Relaxed point defects in SnTe2Ca (Cmcm)

Each is one defect in a periodic cell, named by the atoms that it adds and removes. Nearby atoms may have rearranged, and its site needn't be the most stable one. Unless it was free, the lattice is the bulk crystal's, which may come from another functional.

One Te vacancy (Ca12Sn12Te23, charge +2), loosely relaxed in r2SCAN+rVV10:
47
Lattice="4.4461 0 -9.0426 8.8922 0 9.0426 2.2231 -12.7969 0" pbc="T T T"
Te 6.758 -11.111 -7.92
Ca 6.846 -8.185 -7.915
Sn 9.49 -11.298 -5.66
Te 9.013 -8.063 -5.679
Te 4.601 -7.997 -5.684
Te 4.157 -1.748 -5.697
Sn 4.787 -11.125 -5.596
Ca 4.206 -4.809 -5.495
Te 11.384 -11.1 -3.459
Te 6.654 -4.762 -3.54
Te 6.953 -11.171 -3.417
Ca 6.804 -8.038 -3.401
Ca 11.238 -7.973 -3.407
Sn 6.078 -1.577 -3.389
Ca 4.59 -4.869 -1.319
Sn 9.37 -11.13 -1.155
Te 9.031 -8.042 -1.151
Sn 5.071 -11.311 -1.126
Sn 13.734 -11.169 -1.141
Te 4.573 -8.083 -1.127
Te 13.491 -8.002 -1.071
Ca 8.838 -4.796 -1.135
Te 4.111 -1.844 -1.057
Te 8.583 -1.714 -1.148
Te 7.006 -11.106 1.094
Te 11.382 -11.108 1.106
Ca 6.8 -7.994 1.123
Ca 11.21 -7.997 1.14
Te 11.085 -4.754 1.142
Te 6.563 -4.735 1.1
Sn 6.131 -1.569 1.106
Sn 10.554 -1.586 1.091
Sn 1.52 -0.905 1.112
Te 4.086 -1.805 3.328
Sn 9.445 -11.191 3.424
Te 9.022 -8.065 3.401
Ca 8.844 -4.812 3.382
Te 8.594 -1.719 3.402
Ca 4.561 -4.846 3.475
Sn 6.031 -1.501 5.563
Sn 10.535 -1.525 5.642
Te 11.381 -11.103 5.673
Ca 11.211 -7.994 5.668
Te 6.614 -4.708 5.655
Te 10.991 -4.752 5.763
Ca 8.695 -4.8 7.841
Te 8.626 -1.731 7.981

One Te vacancy (Ca12Sn12Te23, charge +1, atomic moments summing to 0.4 μB), loosely relaxed in r2SCAN+rVV10:
47
Lattice="4.4461 0 -9.0426 8.8922 0 9.0426 2.2231 -12.7969 0" pbc="T T T"
Te 6.69 -11.127 -7.902
Ca 6.685 -8.131 -7.917
Sn 8.912 -11.096 -5.727
Te 8.875 -7.954 -5.682
Te 4.485 -7.945 -5.668
Te 4.471 -1.733 -5.727
Ca 4.382 -4.77 -5.595
Te 6.699 -11.109 -3.391
Te 11.17 -11.078 -3.409
Ca 6.685 -8.032 -3.38
Ca 11.126 -7.998 -3.409
Te 6.685 -4.776 -3.445
Sn 2.129 -1.671 -3.449
Sn 6.57 -1.715 -3.388
Sn 8.965 -11.043 -1.151
Sn 13.36 -10.999 -1.166
Ca 4.512 -4.782 -1.196
Sn 4.545 -11.095 -1.061
Te 4.441 -7.962 -1.108
Te 8.914 -7.983 -1.142
Te 13.367 -7.913 -1.107
Ca 8.9 -4.773 -1.133
Te 4.353 -1.739 -1.07
Te 8.859 -1.705 -1.12
Te 6.713 -11.065 1.112
Te 11.156 -11.054 1.118
Ca 6.69 -8.003 1.126
Ca 11.116 -7.978 1.128
Te 6.632 -4.764 1.115
Te 11.156 -4.749 1.124
Sn 2.15 -2.577 1.12
Sn 6.524 -1.713 1.113
Sn 11.056 -1.683 1.115
Te 4.301 -1.689 3.318
Sn 9.02 -11.037 3.418
Sn 13.382 -11.023 3.399
Te 8.908 -7.971 3.392
Ca 8.898 -4.76 3.369
Ca 4.497 -4.748 3.415
Te 8.859 -1.692 3.375
Te 6.668 -4.741 5.634
Te 11.154 -11.063 5.657
Ca 11.126 -7.984 5.655
Te 11.098 -4.744 5.691
Sn 6.58 -1.674 5.657
Ca 8.83 -4.72 7.858
Te 8.953 -1.664 7.957

One Ca vacancy (Ca11Sn12Te24, charge -2), relaxed in r2SCAN+rVV10:
47
Lattice="4.4461 0 -9.0426 8.8922 0 9.0426 2.2231 -12.7969 0" pbc="T T T"
Te 6.649 -11.071 -7.905
Sn 8.784 -11.015 -5.703
Ca 4.466 -4.846 -5.684
Te 4.44 -7.974 -5.632
Te 8.894 -8.015 -5.618
Te 4.476 -1.761 -5.647
Te 6.68 -11.115 -3.374
Te 11.149 -11.105 -3.396
Ca 6.654 -8.04 -3.413
Ca 11.122 -8.037 -3.391
Te 6.668 -4.791 -3.385
Sn 2.208 -1.717 -3.421
Sn 6.672 -1.745 -3.373
Sn 8.865 -11.049 -1.153
Te 13.345 -7.969 -1.167
Sn 4.347 -11.001 -1.074
Sn 13.378 -10.954 -1.115
Te 4.456 -8.005 -1.135
Te 8.887 -8.012 -1.099
Ca 4.41 -4.865 -1.117
Ca 8.891 -4.816 -1.14
Te 4.48 -1.769 -1.135
Te 8.916 -1.746 -1.124
Te 6.691 -11.104 1.135
Te 11.146 -11.069 1.131
Ca 6.595 -8.039 1.144
Ca 11.207 -7.994 1.123
Te 6.676 -4.805 1.12
Te 11.115 -4.751 1.12
Te 2.217 -4.742 1.117
Sn 2.2 -1.771 1.114
Sn 6.626 -1.756 1.122
Sn 11.162 -1.65 1.124
Sn 13.362 -10.959 3.318
Sn 8.875 -11.041 3.392
Te 8.907 -8.003 3.364
Ca 4.41 -4.872 3.359
Ca 8.888 -4.8 3.382
Te 4.469 -1.776 3.384
Te 8.919 -1.724 3.38
Te 6.666 -4.78 5.638
Te 11.119 -4.764 5.626
Sn 6.643 -1.726 5.634
Te 11.132 -11.085 5.656
Ca 11.146 -8.009 5.679
Ca 8.907 -4.837 7.913
Te 8.909 -1.748 7.889

One interstitial Te atom (Ca12Sn12Te25, charge -2), loosely relaxed in r2SCAN+rVV10:
49
Lattice="4.4461 0 -9.0426 8.8922 0 9.0426 2.2231 -12.7969 0" pbc="T T T"
Ca 6.668 -7.988 -7.907
Te 6.671 -11.043 -7.835
Sn 8.801 -11.069 -5.697
Te 4.476 -8.049 -5.669
Te 8.891 -8.029 -5.639
Ca 4.438 -4.871 -5.552
Te 4.573 -1.8 -5.579
Sn 2.702 -0.681 -3.663
Sn 6.782 -1.748 -3.463
Te 11.124 -11.123 -3.351
Te 6.785 -10.91 -3.353
Ca 11.14 -8.012 -3.388
Ca 6.662 -7.9 -3.374
Te 6.716 -4.784 -3.319
Te 4.134 -1.691 -1.39
Sn 8.9 -11.111 -1.199
Sn 13.199 -11.059 -1.137
Te 4.447 -8.169 -1.107
Te 8.905 -8.043 -1.122
Te 13.346 -8.01 -1.126
Ca 4.479 -4.821 -1.066
Ca 8.943 -4.799 -1.074
Sn 4.474 -11.179 -0.982
Te 8.839 -1.719 -0.998
Sn 6.342 -1.941 0.724
Te 6.649 -11.223 1.108
Te 11.142 -10.882 1.138
Ca 6.673 -8.147 1.137
Ca 11.139 -7.866 1.153
Te 6.705 -5.005 1.174
Te 2.215 -4.798 1.165
Te 11.151 -4.763 1.19
Sn 2.286 -1.729 1.177
Sn 10.943 -1.728 1.332
Te 7.967 -1.192 2.877
Sn 8.923 -11.299 3.299
Sn 13.179 -11.154 3.347
Te 8.872 -8.043 3.375
Ca 8.907 -4.921 3.448
Ca 4.467 -4.838 3.431
Te 4.339 -1.821 3.438
Te 9.627 -2.69 5.315
Ca 11.09 -8.315 5.609
Te 10.962 -11.351 5.668
Te 6.616 -4.895 5.687
Sn 7.045 -1.482 5.721
Te 11.406 -5.406 5.782
Ca 9.022 -4.623 7.758
Te 8.611 -1.631 8.468

One interstitial Te atom (Ca12Sn12Te25, charge -1, atomic moments summing to 0.5 μB), relaxed in r2SCAN+rVV10:
49
Lattice="4.4461 0 -9.0426 8.8922 0 9.0426 2.2231 -12.7969 0" pbc="T T T"
Ca 6.64 -8.024 -7.893
Te 6.629 -11.106 -7.837
Sn 8.784 -11.171 -5.687
Te 8.885 -8.096 -5.653
Te 4.461 -7.964 -5.623
Te 4.716 -1.694 -5.596
Ca 4.373 -4.778 -5.509
Sn 2.8 -0.563 -3.678
Te 11.134 -11.187 -3.368
Ca 11.109 -8.072 -3.393
Ca 6.674 -7.893 -3.352
Te 6.835 -10.902 -3.335
Te 6.684 -4.785 -3.306
Sn 6.904 -1.751 -3.246
Te 4.258 -1.794 -1.378
Sn 8.876 -11.123 -1.121
Sn 13.185 -11.087 -1.143
Te 4.439 -8.15 -1.094
Te 8.917 -8.029 -1.098
Te 13.305 -8.046 -1.111
Ca 8.905 -4.807 -1.065
Sn 4.426 -11.172 -0.955
Ca 4.464 -4.876 -1.018
Te 8.793 -1.718 -0.97
Sn 2.199 -1.79 0.949
Sn 6.29 -1.756 0.865
Te 6.665 -11.211 1.108
Te 11.114 -10.885 1.143
Ca 6.672 -8.101 1.135
Ca 11.129 -7.843 1.18
Te 6.649 -4.904 1.173
Te 2.182 -4.827 1.197
Te 11.14 -4.69 1.178
Sn 11.41 -1.593 1.391
Te 8.209 -1.249 3.029
Sn 8.951 -11.229 3.412
Sn 13.077 -11.105 3.372
Te 8.86 -8.08 3.39
Ca 8.85 -5.011 3.356
Ca 4.431 -4.915 3.435
Te 4.322 -1.858 3.446
Te 9.869 -2.727 4.863
Sn 6.459 -1.747 5.424
Te 10.998 -11.233 5.69
Ca 11.093 -8.219 5.654
Te 6.619 -4.882 5.662
Te 11.289 -5.263 5.88
Ca 8.917 -4.752 7.849
Te 8.779 -1.694 8.177

One interstitial Ca atom (Ca13Sn12Te24, charge +2), loosely relaxed in r2SCAN+rVV10:
49
Lattice="4.4461 0 -9.0426 8.8922 0 9.0426 2.2231 -12.7969 0" pbc="T T T"
Te 6.762 -11.001 -7.954
Ca 6.696 -7.904 -7.943
Te 8.9 -8.125 -5.661
Te 4.513 -7.891 -5.689
Ca 4.434 -4.698 -5.695
Te 4.388 -1.607 -5.712
Sn 8.904 -11.164 -5.57
Te 11.179 -11.275 -3.44
Te 6.778 -11.087 -3.368
Ca 11.094 -8.236 -3.395
Ca 6.689 -8 -3.385
Te 6.627 -4.798 -3.41
Sn 6.52 -1.765 -3.33
Sn 2.328 -1.581 -3.339
Sn 4.478 -10.914 -1.17
Te 13.35 -7.927 -1.155
Sn 8.906 -11.13 -1.114
Te 8.915 -8.101 -1.107
Te 4.511 -7.89 -1.094
Ca 8.806 -4.921 -1.094
Ca 4.438 -4.712 -1.134
Te 8.718 -1.82 -1.106
Te 4.386 -1.642 -1.139
Sn 13.413 -10.853 -0.797
Sn 2.028 -1.663 0.99
Te 6.755 -11.135 1.15
Te 11.24 -11.072 1.144
Ca 11.151 -7.948 1.136
Te 2.161 -4.706 1.056
Te 11.066 -4.718 1.117
Ca 6.699 -8.009 1.151
Te 6.622 -4.81 1.161
Sn 11.044 -1.675 1.207
Sn 6.634 -1.797 1.291
Sn 8.749 -10.864 3.166
Ca 4.346 -4.961 3.325
Te 4.289 -1.867 3.32
Sn 13.49 -10.925 3.393
Te 8.917 -7.935 3.403
Ca 8.852 -4.728 3.378
Te 8.756 -1.673 3.437
Te 11.519 -10.576 5.629
Te 6.598 -5.133 5.638
Te 11.074 -4.578 5.636
Sn 5.932 -2.416 5.584
Ca 9.613 -12.724 5.697
Ca 11.19 -7.653 5.655
Ca 8.834 -4.722 7.898
Te 8.806 -1.647 7.891

One interstitial Ca atom (Ca13Sn12Te24, charge +1, atomic moments summing to 0.5 μB), relaxed in r2SCAN+rVV10:
49
Lattice="4.4461 0 -9.0426 8.8922 0 9.0426 2.2231 -12.7969 0" pbc="T T T"
Te 7.145 -11.017 -7.91
Ca 6.803 -7.874 -7.91
Te 4.585 -7.984 -5.69
Ca 4.327 -4.76 -5.721
Te 3.954 -1.625 -5.711
Sn 5.11 -11.155 -5.585
Sn 9.494 -11.221 -5.585
Te 9.009 -8.057 -5.641
Te 11.482 -11.11 -3.388
Te 7.117 -11.04 -3.401
Ca 11.17 -8.061 -3.373
Ca 6.768 -7.923 -3.402
Te 6.487 -4.734 -3.407
Sn 9.926 -2.211 -3.364
Sn 6.003 -1.587 -3.369
Sn 5.022 -10.998 -1.217
Te 13.484 -7.997 -1.153
Sn 9.508 -11.187 -1.112
Te 8.983 -8.051 -1.09
Te 4.607 -7.918 -1.099
Ca 8.707 -4.826 -1.141
Ca 4.306 -4.719 -1.132
Te 8.221 -1.671 -1.056
Te 3.948 -1.595 -1.15
Sn 13.976 -10.912 -0.851
Te 11.563 -11.059 1.087
Ca 11.236 -7.921 1.102
Te 6.482 -4.805 1.146
Te 2.068 -4.698 1.089
Te 10.933 -4.722 1.098
Sn 1.58 -1.417 1.073
Te 7.143 -11.152 1.192
Ca 6.77 -8 1.166
Sn 10.559 -1.624 1.158
Sn 6.122 -1.76 1.272
Sn 9.317 -10.864 3.048
Te 8.425 -1.762 3.309
Te 9.036 -7.967 3.407
Ca 4.261 -4.847 3.392
Ca 8.73 -4.801 3.362
Te 3.847 -1.715 3.356
Ca 9.668 -12.775 5.573
Te 10.981 -4.754 5.617
Te 11.863 -10.885 5.726
Ca 11.295 -7.897 5.652
Te 6.573 -4.99 5.665
Sn 10.705 -1.771 5.756
Ca 8.769 -4.816 7.913
Te 8.475 -1.746 7.912

One interstitial Sn atom (Ca12Sn13Te24, charge +4), loosely relaxed in r2SCAN+rVV10:
49
Lattice="4.4461 0 -9.0426 8.8922 0 9.0426 2.2231 -12.7969 0" pbc="T T T"
Ca 6.58 -8.006 -7.893
Te 6.607 -11.119 -7.844
Ca 4.536 -4.792 -5.659
Te 4.659 -1.667 -5.715
Sn 8.618 -11.146 -5.6
Te 8.796 -8.098 -5.618
Te 4.38 -7.971 -5.607
Sn 2.486 -1.682 -3.546
Te 11.097 -11.115 -3.375
Te 6.611 -11.165 -3.297
Ca 6.596 -8.046 -3.345
Ca 10.976 -8.024 -3.337
Te 6.737 -4.815 -3.332
Sn 10.292 -1.99 -3.286
Sn 6.63 -1.829 -3.251
Sn 4.401 -11.135 -1.086
Sn 8.826 -11.017 -1.062
Te 4.344 -8.099 -1.111
Te 8.798 -8.006 -1.059
Te 13.237 -7.945 -1.132
Ca 4.515 -4.875 -1.1
Te 4.527 -1.742 -1.057
Sn 13.056 -10.938 -1.034
Ca 8.931 -4.799 -1.031
Te 8.804 -1.623 -0.956
Sn 2.158 -1.82 0.92
Sn 11.655 -1.453 0.99
Te 2.276 -4.806 1.107
Te 11.201 -4.609 1.146
Te 6.608 -11.172 1.168
Ca 6.539 -8.011 1.156
Ca 11.076 -7.865 1.164
Te 6.701 -4.8 1.206
Sn 6.432 -1.812 1.164
Te 11.012 -10.973 1.251
Sn 8.455 -10.867 3.223
Te 9.415 -1.624 3.207
Sn 13.323 -10.947 3.387
Te 8.793 -7.987 3.449
Ca 4.434 -4.913 3.401
Ca 8.978 -4.715 3.382
Te 4.298 -1.762 3.4
Sn 7.675 -0.089 4.694
Te 11.202 -4.676 5.643
Ca 11.039 -7.756 5.671
Te 6.738 -4.712 5.659
Te 11.213 -10.798 5.918
Te 9.11 -1.613 7.709
Ca 8.959 -4.725 7.932

One interstitial Sn atom (Ca12Sn13Te24, charge +2), loosely relaxed in r2SCAN+rVV10:
49
Lattice="4.4461 0 -9.0426 8.8922 0 9.0426 2.2231 -12.7969 0" pbc="T T T"
Te 6.806 -11.011 -7.968
Ca 6.741 -7.92 -7.952
Te 4.463 -1.664 -5.762
Te 8.927 -8.108 -5.683
Te 4.537 -8.002 -5.678
Ca 4.475 -4.759 -5.73
Sn 8.965 -11.12 -5.515
Te 6.689 -4.802 -3.466
Te 11.069 -11.246 -3.446
Te 6.777 -11.112 -3.379
Ca 11.136 -8.231 -3.43
Ca 6.746 -8.008 -3.39
Sn 6.674 -1.757 -3.311
Sn 2.409 -1.644 -3.318
Sn 4.519 -10.986 -1.174
Te 13.373 -7.949 -1.169
Ca 8.888 -4.92 -1.177
Ca 4.482 -4.763 -1.2
Te 8.881 -1.831 -1.224
Te 4.508 -1.693 -1.175
Sn 8.859 -11.146 -1.091
Te 8.958 -8.123 -1.108
Te 4.534 -7.967 -1.129
Sn 13.378 -10.828 -0.587
Te 2.227 -4.723 1.03
Te 6.754 -11.15 1.15
Ca 6.738 -8.041 1.139
Te 6.694 -4.837 1.092
Te 11.124 -4.776 1.078
Sn 2.179 -1.671 1.084
Te 11.213 -11.142 1.22
Ca 11.178 -8.002 1.153
Sn 6.792 -1.82 1.222
Sn 11.087 -1.742 1.29
Te 4.431 -1.828 3.238
Sn 8.682 -11.084 3.314
Ca 4.435 -4.936 3.298
Ca 8.908 -4.833 3.345
Sn 13.547 -11.054 3.352
Te 8.961 -8.071 3.407
Te 8.873 -1.735 3.41
Sn 6.212 -2.329 5.39
Te 11.507 -10.748 5.593
Ca 11.211 -7.739 5.637
Te 6.685 -5.185 5.599
Te 11.145 -4.664 5.591
Sn 9.558 -12.654 6.325
Ca 8.885 -4.74 7.844
Te 9.058 -1.648 7.886

One interstitial Sn atom (Ca12Sn13Te24, charge +3, atomic moments summing to 0.6 μB), loosely relaxed in r2SCAN+rVV10:
49
Lattice="4.4461 0 -9.0426 8.8922 0 9.0426 2.2231 -12.7969 0" pbc="T T T"
Te 6.865 -11.11 -8.125
Ca 6.746 -7.994 -7.971
Sn 4.852 -11.069 -5.787
Te 4.557 -8.019 -5.696
Te 8.936 -8.027 -5.69
Ca 4.4 -4.804 -5.691
Te 4.314 -1.68 -5.699
Sn 9.077 -11.036 -5.584
Sn 2.136 -1.771 -3.453
Te 6.911 -11.133 -3.44
Te 11.16 -11.063 -3.441
Ca 6.738 -8.003 -3.406
Ca 11.13 -8.018 -3.422
Te 6.574 -4.756 -3.397
Sn 10.115 -2.081 -3.388
Sn 6.321 -1.722 -3.25
Sn 4.714 -10.989 -1.182
Te 13.398 -8.057 -1.183
Sn 9.037 -10.986 -1.131
Te 4.551 -7.973 -1.134
Te 8.958 -7.984 -1.113
Ca 4.406 -4.781 -1.109
Ca 8.761 -4.802 -1.092
Te 4.27 -1.675 -1.03
Te 8.571 -1.66 -1.036
Sn 13.341 -11.008 -0.829
Ca 11.189 -7.96 1.139
Ca 6.739 -7.936 1.146
Te 2.111 -4.745 1.059
Te 11.032 -4.725 1.113
Sn 1.902 -1.692 1.066
Te 6.887 -11.065 1.151
Te 11.254 -11.084 1.18
Te 6.576 -4.71 1.184
Sn 6.273 -1.679 1.198
Sn 10.975 -1.707 1.26
Sn 8.809 -10.93 3.305
Ca 4.296 -4.849 3.339
Te 8.96 -7.942 3.409
Ca 8.825 -4.717 3.397
Te 4.08 -1.683 3.351
Te 8.864 -1.618 3.484
Te 11.735 -10.788 5.54
Ca 11.208 -7.821 5.634
Te 6.537 -4.869 5.625
Te 11.072 -4.741 5.635
Sn 7.636 -0.008 5.924
Ca 8.793 -4.883 7.86
Te 8.849 -1.799 7.85

One interstitial Sn atom (Ca12Sn13Te24, charge +1, atomic moments summing to 0.6 μB), loosely relaxed in r2SCAN+rVV10:
49
Lattice="4.4461 0 -9.0426 8.8922 0 9.0426 2.2231 -12.7969 0" pbc="T T T"
Te 6.658 -11.063 -8.104
Ca 6.667 -7.964 -7.963
Te 8.843 -8.115 -5.674
Te 4.485 -7.992 -5.699
Ca 4.569 -4.767 -5.683
Te 4.576 -1.674 -5.687
Sn 8.845 -11.159 -5.591
Te 10.772 -11.268 -3.373
Te 6.655 -11.121 -3.372
Ca 11.049 -8.26 -3.396
Ca 6.665 -8.016 -3.391
Te 6.755 -4.839 -3.407
Sn 6.753 -1.785 -3.372
Sn 2.419 -1.664 -3.321
Sn 8.72 -11.174 -1.158
Te 13.32 -7.98 -1.167
Ca 8.976 -4.918 -1.15
Sn 4.526 -11.028 -1.104
Te 8.866 -8.124 -1.094
Te 4.502 -7.972 -1.099
Ca 4.573 -4.769 -1.128
Te 8.976 -1.82 -1.139
Te 4.581 -1.693 -1.138
Sn 13.271 -10.919 -0.799
Sn 2.212 -1.741 1.025
Ca 11.111 -8.005 1.139
Te 2.323 -4.781 1.098
Te 6.778 -4.817 1.143
Te 11.203 -4.788 1.123
Te 6.64 -11.151 1.224
Te 11.087 -11.139 1.176
Ca 6.678 -8.016 1.183
Sn 11.154 -1.748 1.182
Sn 6.797 -1.79 1.251
Sn 8.827 -10.958 3.107
Sn 13.47 -11.073 3.274
Te 8.9 -8.015 3.446
Ca 4.531 -4.921 3.385
Ca 8.981 -4.768 3.403
Te 4.561 -1.83 3.406
Te 8.981 -1.7 3.434
Te 11.632 -10.724 5.6
Te 6.771 -5.241 5.638
Te 11.231 -4.692 5.643
Sn 6.49 -2.291 5.624
Sn 9.344 -12.3 5.706
Ca 11.159 -7.768 5.663
Ca 8.979 -4.746 7.896
Te 9.019 -1.657 7.868

Te in place of one Ca atom (Ca11Sn12Te25, charge -2), loosely relaxed in r2SCAN+rVV10:
48
Lattice="4.4461 0 -9.0426 8.8922 0 9.0426 2.2231 -12.7969 0" pbc="T T T"
Te 7.259 -11.619 -8.057
Te 5.717 -9.385 -7.076
Sn 9.146 -10.996 -5.725
Te 8.989 -7.968 -5.653
Ca 4.51 -4.643 -5.698
Te 4.512 -1.688 -5.612
Sn 4.782 -11.672 -5.498
Te 4.144 -7.544 -5.439
Te 6.931 -11.068 -3.551
Ca 6.642 -7.981 -3.547
Ca 11.122 -7.989 -3.438
Te 6.688 -4.735 -3.381
Sn 6.436 -1.659 -3.43
Te 11.397 -11.076 -3.334
Sn 4.65 -10.968 -1.311
Te 4.492 -8 -1.157
Te 8.918 -7.999 -1.164
Te 13.239 -7.789 -1.23
Ca 4.415 -4.815 -1.151
Ca 8.917 -4.786 -1.158
Te 4.376 -1.714 -1.161
Sn 9.174 -11.063 -1.072
Te 8.869 -1.698 -1.097
Sn 13.464 -10.734 -0.9
Sn 6.364 -1.664 1.039
Te 6.909 -11.027 1.082
Te 11.162 -11.035 1.08
Ca 6.665 -7.949 1.093
Ca 11.207 -7.937 1.133
Te 2.22 -4.84 1.095
Te 6.668 -4.729 1.086
Te 11.105 -4.677 1.107
Sn 10.86 -1.609 1.084
Sn 2.188 -1.838 1.225
Sn 8.932 -10.994 3.344
Ca 4.408 -4.803 3.333
Te 4.356 -1.68 3.33
Te 8.787 -1.719 3.339
Te 8.915 -7.979 3.354
Ca 8.893 -4.794 3.356
Te 11.395 -11.048 5.53
Te 6.645 -4.744 5.589
Te 11.102 -4.687 5.614
Sn 10.764 -1.671 5.566
Sn 6.575 -1.695 5.739
Ca 11.046 -8.016 5.781
Te 8.752 -1.697 7.808
Ca 8.88 -4.735 7.878

Te in place of one Ca atom (Ca11Sn12Te25, charge -4), relaxed in r2SCAN+rVV10:
48
Lattice="4.4461 0 -9.0426 8.8922 0 9.0426 2.2231 -12.7969 0" pbc="T T T"
Te 5.827 -8.909 -8.024
Te 7.453 -11.817 -7.922
Sn 5.106 -10.805 -5.982
Te 8.861 -8.046 -5.768
Sn 9.446 -11.09 -5.573
Ca 4.427 -4.889 -5.637
Te 4.19 -1.852 -5.604
Te 4.264 -7.862 -5.136
Ca 10.992 -7.947 -3.65
Te 7.069 -11.109 -3.5
Ca 6.756 -7.988 -3.358
Sn 6.099 -1.536 -3.436
Te 11.468 -11.026 -3.331
Te 6.595 -4.715 -3.324
Te 12.952 -7.688 -1.543
Sn 9.338 -11.021 -1.186
Sn 4.893 -11.049 -1.146
Te 4.628 -8.055 -1.055
Te 8.997 -7.997 -1.095
Ca 4.337 -4.885 -1.065
Ca 8.846 -4.81 -1.117
Te 4.147 -1.751 -1.085
Te 8.643 -1.707 -1.13
Sn 14.1 -11.091 -0.799
Sn 10.686 -1.526 1.04
Te 11.321 -11.093 1.149
Te 2.109 -5.099 1.113
Te 6.595 -4.722 1.148
Sn 1.729 -1.86 1.06
Sn 6.103 -1.489 1.099
Te 7.102 -11.092 1.17
Ca 6.754 -7.976 1.168
Ca 11.609 -8.002 1.181
Te 11.031 -4.692 1.152
Te 9.05 -7.953 3.334
Ca 4.274 -4.864 3.326
Te 4.105 -1.743 3.348
Sn 9.312 -10.977 3.367
Ca 8.835 -4.78 3.409
Te 8.646 -1.689 3.365
Te 6.504 -4.628 5.571
Sn 6.145 -1.558 5.584
Sn 10.612 -1.564 5.561
Te 11.031 -4.664 5.671
Te 11.484 -11.059 5.767
Ca 11.041 -7.985 5.99
Te 8.602 -1.793 7.834
Ca 8.818 -4.788 7.912

Te in place of one Ca atom (Ca11Sn12Te25, charge -1, atomic moments summing to 0.6 μB), loosely relaxed in r2SCAN+rVV10:
48
Lattice="4.4461 0 -9.0426 8.8922 0 9.0426 2.2231 -12.7969 0" pbc="T T T"
Te 7.429 -12.003 -7.935
Te 6.142 -9.6 -7.899
Te 8.813 -7.945 -5.689
Ca 4.495 -4.852 -5.669
Sn 9.207 -10.921 -5.626
Te 4.412 -1.825 -5.594
Te 4.194 -7.893 -5.457
Te 6.848 -11.1 -3.556
Ca 10.967 -7.911 -3.463
Sn 2.149 -1.689 -3.482
Ca 6.622 -7.995 -3.426
Te 6.696 -4.765 -3.383
Sn 6.616 -1.731 -3.43
Te 11.175 -11.016 -3.347
Sn 8.917 -10.942 -1.272
Sn 4.799 -10.974 -1.2
Te 13.063 -7.83 -1.229
Sn 13.356 -10.783 -1.055
Te 4.455 -7.997 -1.135
Te 8.824 -7.927 -1.121
Ca 4.465 -4.807 -1.127
Ca 8.935 -4.732 -1.146
Te 4.418 -1.7 -1.108
Te 8.883 -1.66 -1.125
Te 6.836 -10.998 1.137
Te 11.051 -11.025 1.144
Ca 6.591 -7.924 1.145
Te 2.248 -4.907 1.107
Te 6.701 -4.706 1.117
Te 11.118 -4.718 1.133
Sn 6.619 -1.665 1.052
Sn 11.145 -1.661 1.103
Ca 11.059 -7.927 1.172
Sn 2.378 -1.985 1.195
Sn 13.195 -10.824 3.266
Ca 4.445 -4.77 3.349
Te 4.372 -1.671 3.349
Te 8.834 -7.91 3.415
Ca 8.919 -4.708 3.394
Te 8.887 -1.634 3.383
Sn 9.01 -10.939 3.451
Te 6.656 -4.697 5.604
Te 11.123 -4.718 5.652
Sn 6.746 -1.671 5.733
Te 11.092 -11.022 5.774
Ca 10.981 -7.939 5.822
Te 8.804 -1.759 7.823
Ca 8.896 -4.786 7.9

Te in place of one Ca atom (Ca11Sn12Te25, charge +1, atomic moments summing to 0.6 μB), relaxed in r2SCAN+rVV10:
48
Lattice="4.4461 0 -9.0426 8.8922 0 9.0426 2.2231 -12.7969 0" pbc="T T T"
Te 6.674 -11.225 -7.925
Te 6.687 -8.08 -7.896
Sn 8.983 -11.217 -5.692
Te 4.558 -8.079 -5.717
Te 8.813 -8.097 -5.73
Ca 4.454 -4.746 -5.692
Te 4.408 -1.665 -5.663
Te 6.685 -11.068 -3.371
Te 11.146 -11.022 -3.416
Ca 6.684 -8.006 -3.366
Ca 11.127 -7.964 -3.391
Te 6.642 -4.807 -3.394
Sn 2.155 -1.71 -3.427
Sn 6.617 -1.741 -3.388
Sn 13.381 -11.14 -1.162
Sn 4.605 -11.224 -1.087
Sn 8.976 -11.098 -1.149
Te 4.341 -8.091 -1.061
Te 8.915 -8.017 -1.14
Ca 4.41 -4.766 -1.115
Ca 8.879 -4.772 -1.134
Te 4.432 -1.695 -1.139
Te 8.852 -1.692 -1.138
Te 13.435 -8.04 -1.046
Te 6.705 -11.073 1.124
Te 11.149 -11.075 1.11
Ca 6.678 -8.002 1.113
Ca 11.11 -7.993 1.141
Te 6.648 -4.789 1.124
Te 11.112 -4.783 1.119
Te 2.2 -4.603 1.118
Sn 6.588 -1.72 1.105
Sn 11.051 -1.711 1.122
Sn 2.222 -1.632 1.15
Sn 13.382 -11.182 3.409
Sn 9.035 -11.083 3.407
Te 8.889 -8.001 3.391
Ca 4.409 -4.764 3.365
Ca 8.88 -4.761 3.378
Te 4.422 -1.695 3.384
Te 8.864 -1.688 3.393
Te 11.147 -11.022 5.616
Ca 11.092 -7.953 5.634
Te 6.656 -4.796 5.643
Te 11.113 -4.769 5.633
Sn 6.638 -1.736 5.673
Ca 8.893 -4.718 7.922
Te 8.843 -1.645 7.906
